Relaxed structures from a DFT study of CH3N adsorbed on Al/Rh-terminated RhAl(110)

They can include metastable forms and reference structures, such as a clean host or a free molecule. Learned potentials proposed many of the starting structures, and made any amorphous part.

A slab (Al32CH3NRh32), relaxed in rev-vdW-DF2 with the first 32 atoms held:
69
Lattice="10.3569 0 0 -3.4523 9.7646 0 0 0 22.5" pbc="T T F"
Rh 0.863 1.221 6
Al 3.452 1.221 6
Rh 6.042 1.221 6
Al 8.631 1.221 6
Al 0 3.662 6
Rh 2.589 3.662 6
Al 5.178 3.662 6
Rh 7.768 3.662 6
Rh -0.863 6.103 6
Al 1.726 6.103 6
Rh 4.315 6.103 6
Al 6.905 6.103 6
Al -1.726 8.544 6
Rh 0.863 8.544 6
Al 3.452 8.544 6
Rh 6.042 8.544 6
Al 0 0 8.114
Rh 2.589 0 8.114
Al 5.178 0 8.114
Rh 7.768 0 8.114
Rh -0.863 2.441 8.114
Al 1.726 2.441 8.114
Rh 4.315 2.441 8.114
Al 6.905 2.441 8.114
Al -1.726 4.882 8.114
Rh 0.863 4.882 8.114
Al 3.452 4.882 8.114
Rh 6.042 4.882 8.114
Rh -2.589 7.324 8.114
Al 0 7.324 8.114
Rh 2.589 7.324 8.114
Al 5.179 7.324 8.114
Rh 0.864 1.22 10.185
Al 3.457 1.222 10.242
Rh 6.042 1.22 10.205
Al 8.628 1.216 10.244
Al -0.002 3.667 10.244
Rh 2.582 3.667 10.187
Al 5.179 3.657 10.242
Rh 7.764 3.655 10.197
Rh -0.863 6.103 10.189
Al 1.721 6.103 10.244
Rh 4.317 6.103 10.185
Al 6.91 6.103 10.243
Al -1.725 8.539 10.243
Rh 0.868 8.55 10.197
Al 3.456 8.549 10.244
Rh 6.042 8.543 10.191
Rh 2.588 0.002 12.243
Rh -0.861 2.446 12.237
Rh 4.22 2.508 12.238
Rh 6.04 4.883 12.243
Rh 2.586 7.32 12.237
Rh 0.852 4.89 12.258
Rh -2.581 7.318 12.255
Rh 4.389 9.712 12.251
Al 1.691 2.452 12.442
Al -1.727 4.887 12.446
Al 3.43 4.911 12.441
Al -0.004 7.323 12.446
Al 5.198 7.311 12.434
Al -3.434 9.75 12.433
Al 5.161 0.012 12.455
Al 6.888 2.453 12.455
N 6.342 1.007 13.567
C 6.517 0.882 15.024
H 7.494 1.282 15.34
H 3.011 9.592 15.338
H 5.728 1.44 15.554

A slab (Al32CH3NRh32), relaxed in rev-vdW-DF2 with the first 32 atoms held:
69
Lattice="10.3569 0 0 -3.4523 9.7646 0 0 0 22.5" pbc="T T F"
Rh 0.863 1.221 6
Al 3.452 1.221 6
Rh 6.042 1.221 6
Al 8.631 1.221 6
Al 0 3.662 6
Rh 2.589 3.662 6
Al 5.178 3.662 6
Rh 7.768 3.662 6
Rh -0.863 6.103 6
Al 1.726 6.103 6
Rh 4.315 6.103 6
Al 6.905 6.103 6
Al -1.726 8.544 6
Rh 0.863 8.544 6
Al 3.452 8.544 6
Rh 6.042 8.544 6
Al 0 0 8.114
Rh 2.589 0 8.114
Al 5.178 0 8.114
Rh 7.768 0 8.114
Rh -0.863 2.441 8.114
Al 1.726 2.441 8.114
Rh 4.315 2.441 8.114
Al 6.905 2.441 8.114
Al -1.726 4.882 8.114
Rh 0.863 4.882 8.114
Al 3.452 4.882 8.114
Rh 6.042 4.882 8.114
Rh -2.589 7.324 8.114
Al 0 7.324 8.114
Rh 2.589 7.324 8.114
Al 5.179 7.324 8.114
Rh 0.877 1.228 10.188
Al 3.461 1.22 10.227
Rh 6.061 1.233 10.221
Al 8.642 1.212 10.237
Rh 7.763 3.639 10.221
Rh 2.576 3.673 10.181
Al 5.164 3.672 10.245
Rh -0.854 6.089 10.183
Rh 4.301 6.112 10.182
Al 6.908 6.095 10.227
Al -1.712 8.534 10.243
Rh 0.879 8.541 10.183
Rh 6.039 8.528 10.188
Al -0.009 3.648 10.258
Al 1.725 6.104 10.253
Al 3.462 8.557 10.259
Rh 4.258 2.437 12.234
Rh 6.027 4.938 12.234
Rh -2.56 7.28 12.243
Rh -0.813 9.751 12.243
Rh 7.922 0.01 12.315
Rh 9.536 2.292 12.314
Rh 0.85 4.856 12.261
Rh 2.61 7.345 12.261
Al 5.226 0.019 12.422
Al 8.628 4.831 12.423
Al 3.45 4.884 12.41
Al 0.016 7.312 12.411
Al -3.329 9.677 12.401
Al 1.71 2.417 12.471
Al 6.72 2.571 12.533
Al 5.195 7.346 12.471
N 7.949 1.702 13.595
C 8.133 1.574 15.031
H 9.011 0.955 15.277
H 7.243 1.108 15.491
H 8.272 2.568 15.49
